Relaxed point defects in Bi2Sn2O7 (Cc)

Each is one defect in a periodic cell, named by the atoms that it adds and removes. Nearby atoms may have rearranged, and its site needn't be the most stable one. Unless it was free, the lattice is the bulk crystal's, which may come from another functional.

Sn in place of one O atom (Bi24O83Sn25, charge +5, atomic moments summing to 0.8 μB), loosely relaxed in r2SCAN:
132
Lattice="6.6002 11.3448 -0.0012 6.6002 -11.3448 -0.0012 -4.5139 0 -12.3813" pbc="T T T"
Sn -1.197 1.943 -12.38
Bi 2.415 3.745 -12.371
Sn 2.121 -7.481 -12.325
Bi 2.423 -3.768 -12.343
Sn 5.322 -1.851 -12.314
Bi -4.095 -0.017 -12.338
Sn 5.391 5.674 -12.339
Sn 2.122 7.527 -12.343
O 3.381 9.173 -12.056
O 3.353 -9.164 -11.996
O 3.396 -5.936 -11.961
O 3.338 1.586 -12.019
O 3.37 5.971 -11.955
O 3.327 -1.568 -11.948
O -0.625 3.815 -11.855
O -0.61 -3.79 -11.782
O 5.981 0.022 -11.824
O 5.784 -5.318 -10.447
O -0.851 -1.566 -10.415
O 1.642 0.173 -10.429
O -1.071 1.513 -10.373
O 5.7 2.213 -10.38
O 1.708 7.703 -10.364
O 1.706 -7.408 -10.339
O 5.537 -2.27 -10.321
O 8.934 -0.013 -10.263
O 5.548 5.268 -10.327
O 2.207 -3.789 -9.98
O 2.258 3.72 -10.021
Bi -0.106 -3.487 -9.483
Bi 6.494 0.308 -9.51
Bi -0.093 4.114 -9.515
Sn 6.531 -3.776 -9.314
Sn -0.081 0.013 -9.337
Sn 6.532 3.783 -9.293
Bi 3.492 -9.54 -9.235
Bi 3.493 -2.068 -9.155
Bi 2.944 1.729 -9.246
Bi 3.49 5.462 -9.179
Bi 2.928 -5.772 -9.142
Bi 2.949 9.251 -9.148
O 4.482 -7.535 -8.431
O 4.56 -0.005 -8.446
O 4.421 7.567 -8.402
O 0.73 -1.584 -8.292
O -1.899 0.087 -8.344
O 0.929 1.464 -8.261
O 7.316 2.183 -8.282
O 0.77 5.978 -8.297
O 0.925 -6.111 -8.178
O 4.759 -3.7 -8.235
O 7.524 -2.353 -8.203
O 4.778 3.887 -8.222
O 9.564 1.524 -6.886
O 3.043 -2.274 -6.802
O 9.581 -1.578 -6.803
O 3.043 2.276 -6.818
O 3.036 -5.336 -6.699
O 0.289 3.818 -6.69
O 3.068 5.331 -6.731
O 0.287 -3.797 -6.561
O 6.936 -0.031 -6.575
Sn 10.761 -0.015 -6.389
Sn 1.111 -1.94 -6.316
Sn 7.644 1.891 -6.271
Sn 1.12 2.009 -6.3
Sn 1.075 5.694 -6.282
Bi 4.655 -7.349 -6.228
Sn 4.353 -3.771 -6.186
Sn 7.645 -1.937 -6.172
Bi 4.729 0.019 -6.239
Sn 4.357 3.745 -6.201
Sn 7.652 5.66 -6.162
Bi 4.614 7.37 -6.197
O 5.647 -5.358 -5.874
O -0.924 1.439 -5.878
O -0.864 -1.382 -5.777
O 5.643 2.169 -5.81
O 5.614 5.359 -5.8
O 5.641 -2.212 -5.749
O 8.253 -3.809 -5.629
O 1.477 0.028 -5.631
O 8.209 3.764 -5.634
Sn -0.296 0.121 -4.469
O 1.482 -2.188 -4.25
O 10.612 -0.037 -4.32
O 1.117 2.294 -4.256
O 7.972 -6.038 -4.25
O 3.914 -3.949 -4.196
O 7.908 -1.5 -4.161
O 8.057 1.554 -4.238
O 3.928 3.628 -4.195
O 7.798 5.988 -4.121
O 4.457 -7.529 -3.652
O 4.317 -0.055 -3.703
O 4.487 7.637 -3.646
Bi 8.63 3.56 -3.396
Bi 8.695 -4.127 -3.32
Sn 2.145 -3.816 -3.162
Sn 8.892 0.015 -3.151
Sn 2.133 3.727 -3.168
Bi 5.876 -1.735 -2.974
Bi 2.394 -0.405 -2.996
Bi 5.174 2.021 -2.954
Bi 5.162 -5.464 -2.875
Bi 5.605 5.745 -2.882
Bi 5.434 -9.07 -2.617
Bi 5.251 9.285 -2.612
O 6.72 -3.754 -2.282
O 6.637 3.725 -2.317
O 7.113 -0.09 -2.056
O 9.764 1.575 -2.069
O 3.014 5.318 -2.105
O 6.949 7.551 -2.062
O 7.008 -7.622 -1.994
O 3.143 -5.17 -1.965
O 3.006 -2.261 -2.049
O 9.833 -1.427 -1.986
O 3.115 2.279 -2.048
O 5.25 -6.033 -0.555
O 5.27 -1.498 -0.635
O 5.236 1.509 -0.626
O 5.274 6.065 -0.623
O 5.201 -8.921 -0.461
O 2.622 -0.008 -0.46
O 5.194 8.964 -0.459
O 9.159 -3.754 -0.418
O 9.143 3.787 -0.389
Sn 3.304 5.682 -0.077
Sn 3.353 -1.944 -0.027
Sn 6.567 0.008 -0.041
Sn 9.844 1.882 -0.007

Sn in place of one O atom (Bi24O83Sn25, charge -1, atomic moments summing to 0.7 μB), loosely relaxed in r2SCAN:
132
Lattice="6.6002 11.3448 -0.0012 6.6002 -11.3448 -0.0012 -4.5139 0 -12.3813" pbc="T T T"
Sn 2.112 0.013 -12.38
Sn 2.096 7.556 -12.375
O 3.392 1.601 -12.178
O 3.392 -5.887 -12.104
O 3.404 9.135 -12.084
O 3.4 -1.565 -11.992
O 6.028 0.019 -11.978
O 3.344 5.99 -12.047
O 3.514 -8.851 -11.885
O -0.655 -3.72 -11.886
O -0.523 3.833 -11.899
O 1.492 -7.011 -10.571
O -0.592 1.601 -10.464
O 5.542 2.228 -10.492
O 5.73 -5.351 -10.444
O 5.591 -2.283 -10.391
O -0.825 -1.522 -10.438
O 1.818 0.058 -10.358
O 5.423 5.442 -10.397
O 8.504 -0.439 -10.251
O 1.7 7.661 -10.35
O 2.221 -3.903 -10.019
O 2.176 3.687 -10.015
Bi 3.693 -9.845 -9.743
Bi 6.295 0.034 -9.712
Bi -0.21 -3.592 -9.615
Bi -0.179 3.922 -9.614
Sn 6.332 3.948 -9.435
Sn 6.495 -3.808 -9.323
Sn 0.045 -0.025 -9.31
Bi 2.844 -5.829 -9.166
Bi 3.32 -2.078 -9.082
Bi 3.027 1.799 -9.067
Bi 3.202 5.553 -9.107
Bi 2.86 9.313 -9.08
O 4.392 -7.998 -8.732
O 4.444 7.489 -8.524
O 4.394 -0.101 -8.396
Sn 7.933 2.125 -8.439
O 4.742 -3.7 -8.253
O 0.827 -1.616 -8.271
O 4.58 3.912 -8.287
O 0.782 6.014 -8.259
O 0.832 -5.916 -8.221
O 7.452 -2.341 -8.168
O -1.736 0.084 -8.227
O 0.995 1.399 -8.17
O 2.971 -5.298 -6.759
O 2.985 -2.33 -6.777
O 9.51 -1.379 -6.795
O 3.013 2.296 -6.763
O 2.975 5.317 -6.744
O 0.321 3.75 -6.602
O 0.289 -3.767 -6.502
O 6.859 -0.042 -6.273
Bi 4.567 -7.901 -6.236
Sn 1.055 -5.656 -6.155
Sn 7.584 -5.68 -6.244
Sn 4.329 -3.839 -6.22
Sn 1.038 -1.875 -6.244
Sn -2.239 -0.016 -6.217
Sn 1.091 1.896 -6.16
Sn 4.318 3.787 -6.214
Bi 4.673 7.44 -6.225
Sn 7.624 -1.924 -6.117
Bi 4.669 -0.107 -6.118
O 9.766 1.618 -6.123
Sn 7.63 1.895 -5.905
O 5.611 5.363 -5.878
O 5.584 -2.239 -5.787
O -0.894 1.537 -5.78
O 5.657 -5.291 -5.715
O -0.956 -1.555 -5.747
O 8.256 -3.797 -5.644
O 1.675 -0.011 -5.635
O 5.564 2.228 -5.635
O 8.213 3.853 -5.413
O 7.96 -5.99 -4.218
O 3.89 -3.905 -4.215
O 1.392 -2.178 -4.218
O 10.544 -0.228 -4.195
O 3.916 3.739 -4.212
O 7.875 -1.568 -4.097
O 1.28 2.248 -4.144
O 7.769 6.114 -4.134
O 4.488 -7.569 -3.953
O 7.867 1.612 -3.933
O 4.441 7.554 -3.917
O 4.518 0.053 -3.762
Bi 8.722 -4.027 -3.36
Bi 2.106 -0.201 -3.348
Bi 8.761 3.679 -3.228
Bi 5.218 9.593 -3.194
Bi 5.207 -5.496 -3.139
Sn 2.161 -3.735 -3.12
Sn 8.827 -0.02 -3.074
Bi 5.217 2.092 -3.088
Sn 2.178 3.806 -3.138
Bi 5.658 -9.268 -2.891
Bi 5.713 -1.697 -2.89
Bi 5.682 5.884 -2.902
O 0.052 -0.046 -2.438
O 6.69 -3.81 -2.319
O 6.712 3.87 -2.284
O 7.019 -7.627 -2.081
O 3.12 -5.243 -2.091
O 3.024 -2.169 -2.09
O 9.792 1.546 -2.118
O 3.179 2.356 -2.061
O 3.031 5.364 -2.097
O 9.84 -1.49 -2.037
O 7.089 -0.179 -2.007
O 6.998 7.522 -2.044
O 5.23 -5.969 -0.678
O 5.291 -8.971 -0.589
O 5.269 -1.449 -0.603
O 5.324 1.527 -0.63
O 5.222 6.177 -0.626
O 9.184 -3.754 -0.457
O 9.176 3.822 -0.467
O 2.555 0.069 -0.352
O 5.342 9.156 -0.436
Sn 6.593 -7.438 -0.069
Sn 3.281 -5.611 -0.068
Sn 3.322 -1.82 -0.085
Sn 3.384 1.932 -0.08
Sn 9.927 1.925 -0.113
Sn 3.312 5.69 -0.088
Bi 6.745 11.005 -0.074
Bi 6.947 -3.824 -0.03
Sn 9.905 -1.892 -0.035
Bi 6.928 3.676 -0.015

Sn in place of one O atom (Bi24O83Sn25, charge -3, atomic moments summing to 0.7 μB), loosely relaxed in r2SCAN:
132
Lattice="6.6002 11.3448 -0.0012 6.6002 -11.3448 -0.0012 -4.5139 0 -12.3813" pbc="T T T"
Sn 2.132 -7.464 -12.373
Sn 2.064 -0.007 -12.371
Sn 2.122 7.54 -12.258
O 3.442 -9.005 -11.963
O 3.411 -5.894 -11.96
O 3.396 1.548 -11.968
O 3.397 -1.556 -11.95
O 6.033 0.039 -11.856
O -0.581 -3.779 -11.81
O -0.621 3.828 -11.814
O 3.416 6.006 -11.8
O 3.436 9.035 -11.836
O 5.747 -5.321 -10.389
O 5.537 -2.281 -10.364
O -0.818 -1.546 -10.411
O 1.73 0.042 -10.352
O -1.017 1.512 -10.359
O 5.649 2.225 -10.36
O 5.57 5.273 -10.369
O 1.707 -7.363 -10.348
O 1.682 7.647 -10.283
O 2.25 -3.816 -10.091
O 2.232 3.706 -10.064
O 8.756 0.009 -9.745
Bi -0.1 -3.466 -9.526
Bi 6.477 0.307 -9.46
Bi -0.127 4.07 -9.507
Bi 3.487 5.539 -9.416
Sn 6.514 -3.766 -9.276
Bi 3.483 -2.029 -9.269
Sn -0.035 0.012 -9.315
Sn 6.519 3.796 -9.315
Bi 3.471 -9.595 -9.217
Bi 2.93 9.386 -9.164
Bi 2.957 -5.797 -9.134
Bi 3.022 1.796 -9.137
O 4.497 7.473 -8.6
O 4.476 -7.519 -8.535
O 4.42 -0.067 -8.521
O 4.73 -3.68 -8.255
O -1.853 0.104 -8.322
O 0.948 1.471 -8.253
O 7.248 2.21 -8.261
O 4.727 3.873 -8.281
O 0.728 5.975 -8.261
O 0.939 -6.134 -8.188
O 7.489 -2.317 -8.196
O 0.691 -1.566 -8.194
O 9.563 1.57 -6.887
O 2.999 2.331 -6.873
O 2.999 -5.264 -6.766
O 9.551 -1.412 -6.825
O 3.018 -2.24 -6.689
O 3.052 5.376 -6.669
O 0.323 -3.802 -6.571
O 6.851 0.026 -6.624
O 0.358 3.782 -6.573
Sn 4.287 -11.251 -6.32
Sn 7.611 1.908 -6.269
Sn 1.052 5.692 -6.265
Bi 4.655 7.224 -6.314
Sn 1.097 -5.698 -6.159
Sn 4.344 -3.816 -6.211
Sn 1.02 -1.878 -6.161
Sn 7.639 -1.822 -6.185
Bi 4.508 -0.273 -6.185
Sn 1.074 1.874 -6.235
Sn 4.307 3.775 -6.235
Bi 4.718 -7.586 -6.143
O -0.958 1.612 -5.992
O 5.676 5.301 -5.995
O 5.651 -5.373 -5.87
O 5.614 -2.21 -5.907
O -0.997 -1.423 -5.788
O 8.159 -3.747 -5.662
O 1.679 0.009 -5.66
O 5.624 2.285 -5.703
O 8.277 3.74 -5.668
O 10.227 0.191 -4.38
O 1.704 2.42 -4.372
O 7.976 -5.939 -4.212
O 4.035 -3.847 -4.215
O 1.299 -2.431 -4.183
O 7.777 -1.522 -4.156
O 7.733 1.585 -4.196
O 4.088 3.87 -4.165
O 7.916 5.911 -4.141
O 4.694 -0.064 -3.969
O 4.585 7.104 -4.011
O 4.515 -7.559 -3.894
Bi 4.394 9.416 -3.84
Bi 8.598 -3.891 -3.444
Bi 5.478 1.968 -3.359
Bi 8.842 3.596 -3.294
Sn 2.315 -3.922 -3.167
Bi 2.051 0.482 -3.182
Sn 8.598 0.071 -3.082
Sn 2.274 3.902 -3.101
Bi 5.782 -10.085 -2.864
Bi 5.461 -5.854 -2.867
Bi 5.389 -1.851 -2.835
Bi 5.546 5.662 -2.778
O 6.745 -3.8 -2.325
O 6.794 3.57 -2.306
Sn 6.748 9.566 -2.335
O 3.168 -5.427 -2.054
O 7.116 -7.341 -2.013
O 3.213 -2.443 -2.016
O 9.607 -1.36 -2
O 6.859 -0.026 -2.032
O 9.424 1.628 -2.023
O 3.117 2.356 -2.018
O 3.234 5.381 -2.046
O 7.155 7.452 -1.947
O 5.259 -6.045 -0.549
O 5.218 -1.464 -0.538
O 5.3 6.087 -0.485
O 5.288 8.983 -0.488
O 9.202 -3.736 -0.385
O 2.62 0.046 -0.448
O 5.343 1.615 -0.367
O 9.162 3.792 -0.363
Bi 6.749 -10.918 -0.158
O 5.29 -8.963 -0.183
Sn 3.297 -5.647 -0.013
Bi 6.984 -3.761 -0.012
Sn 3.238 -1.895 -0.038
Sn 9.965 -1.837 -0.037
Sn 3.358 1.921 -0.007
Sn 9.921 1.913 -0.047
Bi 6.855 3.493 -0.035
Sn 3.331 5.711 -0.021

Sn in place of one Bi atom (Bi23O84Sn25, charge +1), loosely relaxed in r2SCAN:
132
Lattice="6.6002 11.3448 -0.0012 6.6002 -11.3448 -0.0012 -4.5139 0 -12.3813" pbc="T T T"
Bi 2.441 -3.821 -12.361
Sn 5.368 -1.855 -12.358
Sn -1.223 1.92 -12.355
Sn 5.353 5.707 -12.321
O 3.361 -5.944 -12.072
O 3.387 1.601 -12.063
O 3.38 9.162 -12.098
O 3.354 -9.133 -11.976
O 3.348 -1.566 -11.989
O 3.338 6.006 -11.972
O -0.605 -3.758 -11.845
O 5.975 0.033 -11.845
O -0.651 3.816 -11.848
O 5.736 -5.328 -10.454
O -0.859 -1.555 -10.452
O 5.774 2.239 -10.465
O 1.663 -7.343 -10.43
O 1.676 0.169 -10.4
O 1.653 7.769 -10.416
O 5.535 -2.258 -10.341
O -1.043 1.526 -10.339
O 5.572 5.323 -10.328
O 2.278 -3.834 -10.12
O 8.859 -0.014 -9.989
O 2.235 3.737 -10.01
Bi 6.477 0.307 -9.564
Bi -0.137 4.078 -9.551
Bi -0.14 -3.476 -9.546
Sn 6.523 -3.78 -9.341
Sn -0.075 0.002 -9.344
Sn 6.535 3.789 -9.338
Bi 3.455 -9.642 -9.101
Bi 2.943 -5.807 -9.116
Bi 3.479 -2.064 -9.139
Bi 2.922 1.768 -9.107
Bi 3.449 5.493 -9.136
Bi 2.919 9.333 -9.099
O 4.487 -0.016 -8.468
O 4.494 7.584 -8.469
O 4.497 -7.501 -8.389
O 4.759 -3.7 -8.252
O 0.753 -1.594 -8.31
O -1.839 0.069 -8.252
O 7.372 2.195 -8.322
O 4.766 3.849 -8.269
O 0.796 5.964 -8.349
O 0.932 -6.142 -8.193
O 7.507 -2.383 -8.173
O 0.91 1.413 -8.195
O 3.006 -2.334 -6.787
O 9.582 -1.522 -6.762
O 9.582 1.434 -6.818
O 2.965 2.287 -6.77
O 3.028 5.254 -6.845
O 2.997 -5.303 -6.735
O 0.323 -3.807 -6.586
O 6.913 -0.043 -6.597
O 0.325 3.76 -6.605
Sn 1.053 -1.894 -6.294
Sn 7.644 1.877 -6.3
Sn 1.086 5.664 -6.324
Bi 4.74 -7.43 -6.173
Sn 4.352 -3.813 -6.187
Sn 7.637 -1.932 -6.151
Bi 4.707 0.018 -6.207
Sn 1.019 1.856 -6.173
Sn 4.351 3.752 -6.218
Sn 7.635 5.64 -6.166
Bi 4.705 7.591 -6.198
Sn 4.344 11.322 -6.201
O 5.678 -5.363 -5.976
O -0.959 -1.606 -5.865
O 5.63 2.157 -5.914
O -0.989 1.561 -5.789
O 5.614 5.345 -5.805
O 5.609 -2.234 -5.749
O 1.634 -0.03 -5.655
O 8.198 3.745 -5.658
O 8.246 -3.824 -5.644
O 1.427 -2.231 -4.268
O 7.978 1.556 -4.26
O 1.515 5.278 -4.324
O 10.499 -0.194 -4.219
O 1.226 2.243 -4.153
O 3.978 3.579 -4.214
O 7.821 6.035 -4.15
O 3.99 -4.085 -4.143
O 7.781 -1.52 -4.137
O 4.526 -0.012 -3.769
O 4.406 7.579 -3.76
O 4.764 -7.171 -3.667
Bi 8.67 -4.16 -3.38
Bi 2.094 -0.269 -3.37
Bi 8.697 3.494 -3.38
Sn 2.166 -3.778 -3.15
Sn 2.235 3.744 -3.156
Sn 8.765 0.005 -3.145
Bi 5.674 -1.697 -2.954
Bi 5.754 -9.195 -2.936
Bi 5.226 1.982 -2.904
Bi 5.678 5.863 -2.937
Bi 5.135 9.59 -2.92
Sn 4.986 -5.451 -2.744
O 6.485 -4.206 -2.478
O 0.103 0.068 -2.314
O 6.816 3.747 -2.324
O 3.034 -2.201 -2.136
O 6.995 -0.057 -2.067
O 9.585 1.614 -2.126
O 3.022 5.358 -2.126
O 6.993 7.497 -2.081
O 7.115 -7.691 -2.031
O 9.753 -1.388 -1.987
O 3.199 2.327 -2.009
O 3.115 -5.165 -1.948
O 5.204 -6.066 -0.674
O 5.262 -9.017 -0.639
O 5.248 -1.458 -0.622
O 5.25 1.527 -0.557
O 5.247 6.098 -0.632
O 5.215 9.067 -0.584
O 9.151 -3.756 -0.411
O 2.575 0.023 -0.404
O 9.178 3.812 -0.373
Sn 3.304 -1.896 -0.108
Sn 9.913 1.894 -0.111
Sn 3.3 5.678 -0.104
Sn 6.606 -7.542 -0.033
Bi 0.369 -0.004 -0.014
Sn 6.594 0.022 -0.014
Bi 6.972 3.735 -0.002
Sn 6.584 7.593 -0.027

Sn in place of one Bi atom (Bi23O84Sn25, charge -1), loosely relaxed in r2SCAN:
132
Lattice="6.6002 11.3448 -0.0012 6.6002 -11.3448 -0.0012 -4.5139 0 -12.3813" pbc="T T T"
Sn -1.213 -5.642 -12.374
Sn 5.372 -1.864 -12.361
Sn -1.22 1.923 -12.357
O 3.392 -5.979 -12.058
O 3.379 1.591 -12.067
O 3.375 9.167 -12.066
O 3.36 -9.13 -11.963
O 3.355 -1.563 -11.986
O 3.358 6 -11.987
O -0.643 -3.748 -11.84
O 5.969 0.024 -11.846
O -0.618 3.806 -11.842
O 5.753 -5.334 -10.45
O -0.856 -1.543 -10.456
O 5.748 2.23 -10.455
O 1.688 -7.42 -10.381
O 1.668 0.168 -10.405
O 1.668 7.746 -10.411
O 5.556 -2.255 -10.346
O -1.045 1.526 -10.34
O 5.547 5.302 -10.345
O 8.845 -0.033 -9.981
O 2.247 3.742 -9.97
O 2.23 -3.814 -9.942
Bi -0.138 -3.486 -9.557
Bi 6.465 0.295 -9.549
Bi -0.131 4.079 -9.542
Sn 6.525 -3.775 -9.344
Sn -0.078 0.005 -9.339
Sn 6.524 3.785 -9.344
Bi 3.448 -9.621 -9.136
Bi 2.925 -5.798 -9.106
Bi 3.441 -2.067 -9.141
Bi 2.931 1.767 -9.109
Bi 3.453 5.491 -9.142
Bi 2.928 9.335 -9.116
O 4.489 -7.55 -8.473
O 4.493 0.021 -8.47
O 4.485 7.582 -8.465
O 4.753 -3.695 -8.272
O 0.738 -1.588 -8.308
O -1.843 0.079 -8.26
O 7.344 2.193 -8.308
O 4.76 3.847 -8.261
O 0.777 5.978 -8.33
O 0.901 -6.146 -8.192
O 7.51 -2.36 -8.201
O 0.912 1.413 -8.192
O 2.965 -5.288 -6.776
O 2.988 -2.308 -6.831
O 9.574 -1.505 -6.775
O 9.594 1.465 -6.818
O 2.975 2.275 -6.77
O 3.005 5.247 -6.832
O 0.313 -3.806 -6.588
O 6.92 -0.022 -6.594
O 0.323 3.754 -6.596
Sn 1.045 -1.891 -6.291
Sn 7.651 1.893 -6.292
Sn 1.056 5.669 -6.307
Bi 4.712 -7.511 -6.176
Sn 4.328 -3.798 -6.223
Sn 7.631 -1.921 -6.177
Bi 4.708 0.02 -6.19
Sn 1.032 1.857 -6.169
Sn 4.335 3.757 -6.214
Sn 7.629 5.639 -6.169
Bi 4.703 7.589 -6.193
Sn 4.335 11.326 -6.215
O 5.634 -5.379 -5.99
O -0.969 -1.6 -5.886
O 5.64 2.183 -5.882
O 5.611 -2.215 -5.826
O -0.983 1.554 -5.809
O 5.608 5.341 -5.81
O 8.215 -3.81 -5.667
O 1.632 -0.031 -5.659
O 8.233 3.754 -5.658
O 8.092 -6.036 -4.308
O 3.887 -3.92 -4.255
O 1.384 -2.233 -4.258
O 8.012 1.549 -4.266
O 7.804 -1.516 -4.167
O 10.52 -0.184 -4.224
O 1.215 2.256 -4.161
O 3.945 3.588 -4.213
O 7.79 6.039 -4.156
O 4.458 -7.556 -3.807
O 4.49 0.047 -3.808
O 4.521 7.609 -3.794
Bi 8.723 -4.097 -3.369
Bi 2.126 -0.304 -3.358
Bi 8.751 3.489 -3.357
Sn 8.779 -0.009 -3.154
Sn 2.195 3.765 -3.15
Sn 2.184 -3.796 -3.15
Bi 5.713 -9.253 -2.94
Sn 5.145 -5.544 -2.938
Bi 5.718 -1.742 -2.936
Bi 5.199 2.003 -2.921
Bi 5.711 5.848 -2.937
Bi 5.191 9.581 -2.913
O 0.151 -0.01 -2.266
O 6.737 3.779 -2.257
O 6.85 -3.634 -2.221
O 2.992 -2.191 -2.117
O 7.014 -0.086 -2.069
O 9.598 1.582 -2.116
O 3.007 5.36 -2.11
O 7.011 7.488 -2.068
O 7.075 -7.725 -2.027
O 3.151 -5.211 -2.006
O 9.766 -1.417 -2.003
O 3.186 2.356 -2.001
O 5.251 -9.039 -0.615
O 5.247 -1.468 -0.623
O 5.235 1.497 -0.569
O 5.258 6.093 -0.617
O 5.229 9.063 -0.579
O 5.247 -6.055 -0.5
O 9.186 -3.767 -0.38
O 2.574 0.027 -0.395
O 9.173 3.798 -0.395
Sn 3.299 -1.891 -0.104
Sn 9.903 1.885 -0.102
Sn 3.31 5.667 -0.096
Sn 6.589 -7.543 -0.01
Bi 6.959 -3.831 -0.018
Bi 0.361 -0.011 -0.002
Sn 6.594 0.014 -0.02
Bi 6.965 3.759 -0.005
Sn 6.598 7.584 -0.023

One interstitial F atom (Bi24FO84Sn24, charge -1), loosely relaxed in r2SCAN:
133
Lattice="6.6002 11.3448 -0.0012 6.6002 -11.3448 -0.0012 -4.5139 0 -12.3813" pbc="T T T"
Bi 2.436 -3.834 -12.361
Sn 5.362 -1.863 -12.364
Bi -4.151 0.007 -12.366
Sn -1.225 1.917 -12.371
Sn 5.367 5.706 -12.374
O 3.369 -5.971 -12.086
O 3.376 1.592 -12.107
O 3.372 9.165 -12.062
O 3.351 -9.125 -12.014
O 3.345 -1.566 -11.997
O 3.347 6.001 -12.021
O 5.964 0.018 -11.867
O -0.653 3.812 -11.901
O -0.631 -3.762 -11.848
O 5.783 -5.322 -10.486
O -0.849 -1.546 -10.452
O 5.732 2.236 -10.467
O 1.639 -7.408 -10.412
O 5.527 -2.294 -10.358
O 1.678 0.176 -10.417
O -1.02 1.528 -10.366
O 5.512 5.281 -10.367
O 1.673 7.75 -10.409
O 2.264 -3.829 -9.982
O 2.495 3.714 -10.034
O 8.884 0.027 -9.946
Bi -0.024 4.104 -9.644
Bi -0.104 -3.498 -9.521
Bi 6.466 0.314 -9.534
Sn -0.067 0.01 -9.352
Sn 6.532 -3.778 -9.342
Sn 6.514 3.797 -9.327
Bi 3.485 -9.595 -9.08
Bi 3.455 -2.105 -9.147
Bi 2.969 1.739 -9.091
Bi 3.486 5.49 -9.135
Bi 2.942 9.354 -9.115
Bi 2.904 -5.876 -9.047
O 4.786 -7.508 -8.542
O 4.518 7.63 -8.454
O 4.523 -0.008 -8.447
O 0.751 -5.95 -8.26
O 0.749 -1.582 -8.303
O 7.134 2.124 -8.278
O 0.764 5.981 -8.312
O 4.771 -3.706 -8.25
O 7.511 -2.349 -8.2
O -1.816 0.084 -8.244
O 0.923 1.424 -8.2
O 4.767 3.874 -8.229
F 2.506 -7.71 -7.804
O 2.944 -5.271 -6.753
O 2.996 -2.316 -6.812
O 9.597 -1.55 -6.766
O 9.55 1.361 -6.806
O 2.978 2.277 -6.764
O 2.994 5.243 -6.799
O 0.304 -3.782 -6.566
O 6.917 -0.029 -6.553
O 0.34 3.759 -6.553
Bi 4.728 -7.522 -6.256
Sn 1.053 -1.882 -6.286
Sn 7.636 1.907 -6.29
Sn 1.053 5.673 -6.293
Sn 4.33 -3.801 -6.213
Sn 7.638 -1.927 -6.17
Bi 4.712 0.013 -6.184
Sn 1.032 1.857 -6.173
Sn 4.335 3.761 -6.194
Sn 7.594 5.645 -6.191
Bi 4.69 7.611 -6.191
Sn 4.34 11.305 -6.204
O 5.628 -5.385 -5.899
O -0.956 -1.594 -5.858
O 5.618 -2.232 -5.797
O -0.993 1.559 -5.817
O 5.608 2.161 -5.824
O 5.578 5.372 -5.785
O 8.222 -3.814 -5.656
O 1.633 -0.022 -5.65
O 8.018 3.765 -5.523
O 7.981 -6.011 -4.257
O 1.418 -2.215 -4.256
O 8.018 1.535 -4.259
O 3.934 -3.952 -4.215
O 7.818 -1.541 -4.153
O 10.539 -0.182 -4.209
O 1.198 2.249 -4.151
O 3.91 3.614 -4.206
O 7.792 6.082 -4.169
O 4.526 -7.524 -3.851
O 4.499 0.025 -3.772
O 4.505 7.609 -3.773
Bi 8.705 3.481 -3.366
Bi 8.713 -4.079 -3.349
Bi 2.122 -0.285 -3.34
Sn 2.184 -3.778 -3.153
Sn 8.787 -0.017 -3.154
Sn 2.163 3.775 -3.149
Bi 5.688 -9.279 -2.963
Bi 5.722 5.858 -2.962
Bi 5.184 -5.56 -2.937
Bi 5.703 -1.724 -2.931
Bi 5.178 2.02 -2.938
Bi 5.191 9.573 -2.899
O 6.741 -3.809 -2.269
O 0.149 0.007 -2.25
O 6.754 3.763 -2.294
O 6.995 -7.639 -2.077
O 3.007 -2.194 -2.11
O 7.02 -0.094 -2.072
O 9.626 1.568 -2.123
O 2.986 5.372 -2.129
O 7.016 7.504 -2.071
O 3.161 -5.206 -2.016
O 9.759 -1.44 -2.01
O 3.149 2.346 -2.018
O 5.253 -9.038 -0.627
O 5.223 -6.063 -0.583
O 5.244 -1.469 -0.627
O 5.225 1.492 -0.599
O 5.244 6.112 -0.644
O 5.219 9.062 -0.577
O 9.155 -3.76 -0.415
O 2.567 0.02 -0.403
O 9.173 3.799 -0.426
Sn 3.299 -1.898 -0.086
Sn 9.907 1.877 -0.108
Sn 3.298 5.679 -0.119
Sn 6.582 -7.545 -0.026
Sn 6.587 0.016 -0.03
Bi 6.982 3.743 -0.002
Sn 6.586 7.588 -0.024
